Relaxed structures: I41/a CaZnF4(001) on P4/nmm WO3(001)

1 cell of CaZnF4(001) on 1 of WO3(001), with [010] along [100]; the film is strained by +1.2% and +1.2% in the plane and −0.7% along its normal. The learned potential PET-MAD placed the film on the substrate, for up to three pairs of terminations. DFT then relaxed up to 6 Å on each side of the interface, with the rest of the substrate held and the rest of the film rigid, and the same atoms of each slab alone.

The interface (7 Ca, 28 F, 36 O, 12 W and 7 Zn atoms), relaxed in r2SCAN+rVV10:
90
Lattice="5.3025 0 0 0 5.3025 0 0 0 56" pbc="T T F"
O 0 2.65 6.516
W 0.006 2.653 8.201
O 1.351 1.299 8.476
O 3.949 1.298 8.478
O 1.346 4.006 8.466
O 3.942 3.998 8.466
W 2.656 0.001 8.892
O 5.3 2.655 10.524
O 2.653 5.3 10.61
W 0 2.651 12.278
O 1.326 1.326 12.535
O 3.977 1.326 12.535
O 1.326 3.977 12.535
O 3.977 3.977 12.535
W 2.651 0 12.792
O 0 2.651 14.446
O 2.651 0 14.545
W 0 2.651 16.199
O 1.326 1.326 16.455
O 3.977 1.326 16.455
O 1.326 3.977 16.455
O 3.977 3.977 16.455
W 2.651 0 16.712
O 0 2.651 18.366
O 2.651 0 18.465
W 0 2.651 20.119
O 1.326 1.326 20.376
O 3.977 1.326 20.376
O 1.326 3.977 20.376
O 3.977 3.977 20.376
W 2.651 0 20.632
O 0 2.651 22.286
O 2.651 0 22.385
W 0 2.651 24.039
O 1.326 1.326 24.296
O 3.977 1.326 24.296
O 1.326 3.977 24.296
O 3.977 3.977 24.296
W 2.656 0.003 24.579
O 5.246 2.622 26.22
O 2.683 0.017 26.323
W 0.029 2.686 27.943
O 1.32 3.933 28.222
O 1.257 1.296 28.302
O 3.99 3.952 28.354
O 3.976 1.367 28.456
W 2.678 0.045 28.607
O 2.53 5.218 30.294
F 1.805 2.49 31.071
F 5.102 5.009 31.107
Zn 0.824 1.09 31.926
Ca 3.395 3.833 32.105
F 4.656 2.057 32.796
F 2.12 0.184 33.06
F 2.176 2.869 33.811
F 4.686 4.724 33.828
Ca 3.481 1.194 34.72
Zn 0.84 3.881 34.765
F 5.198 2.449 35.664
F 1.804 5.227 35.742
F 2.55 2.49 36.469
F 4.447 5.232 36.466
Ca 0.845 1.21 37.45
Zn 3.496 3.864 37.45
F 4.863 2.91 38.435
F 2.123 4.811 38.432
F 4.863 0.26 39.175
F 2.123 2.158 39.179
Zn 3.496 1.211 40.161
Ca 0.844 3.861 40.16
F 4.449 2.578 41.145
F 2.547 5.142 41.143
F 1.796 2.58 41.888
F 5.201 5.141 41.89
Zn 0.845 1.212 42.872
Ca 3.496 3.862 42.871
F 2.212 0.259 43.857
F 4.774 2.159 43.853
F 2.242 2.909 44.628
F 4.747 4.811 44.632
Ca 3.495 1.211 45.621
Zn 0.846 3.865 45.565
F 5.24 2.447 46.498
F 1.766 5.268 46.506
F 2.549 2.485 47.434
F 4.455 5.238 47.431
Ca 0.845 1.214 48.246
Zn 3.496 3.867 48.447
F 4.816 2.751 49.227
F 2.187 4.992 49.23

The strained slab of I41/a CaZnF4(001) alone (7 Ca, 28 F and 7 Zn atoms), relaxed in r2SCAN+rVV10:
42
Lattice="5.3025 0 0 0 5.3025 0 0 0 32" pbc="T T F"
F 2.007 2.506 6.931
F 5.067 5.183 6.93
Zn 0.888 1.191 7.713
Ca 3.538 3.842 7.916
F 2.263 0.238 8.73
F 4.818 2.147 8.732
F 2.302 2.93 9.661
F 4.783 4.759 9.659
Ca 3.541 1.191 10.54
Zn 0.888 3.842 10.596
F 5.247 2.439 11.529
F 1.844 5.237 11.529
F 2.597 2.464 12.309
F 4.495 5.206 12.306
Ca 0.893 1.185 13.29
Zn 3.544 3.838 13.29
F 4.911 2.884 14.275
F 2.171 4.785 14.272
F 4.911 0.234 15.015
F 2.17 2.133 15.019
Zn 3.543 1.185 16.001
Ca 0.891 3.836 16
F 4.496 2.552 16.985
F 2.595 5.116 16.983
F 1.843 2.555 17.728
F 5.248 5.116 17.73
Zn 0.892 1.187 18.712
Ca 3.544 3.836 18.711
F 2.259 0.233 19.697
F 4.822 2.134 19.693
F 2.289 2.884 20.468
F 4.794 4.785 20.472
Zn 0.893 3.839 21.405
Ca 3.543 1.186 21.461
F 5.288 2.422 22.338
F 1.813 5.242 22.346
F 2.596 2.459 23.274
F 4.503 5.213 23.271
Ca 0.892 1.188 24.087
Zn 3.544 3.842 24.287
F 4.864 2.725 25.068
F 2.234 4.966 25.07
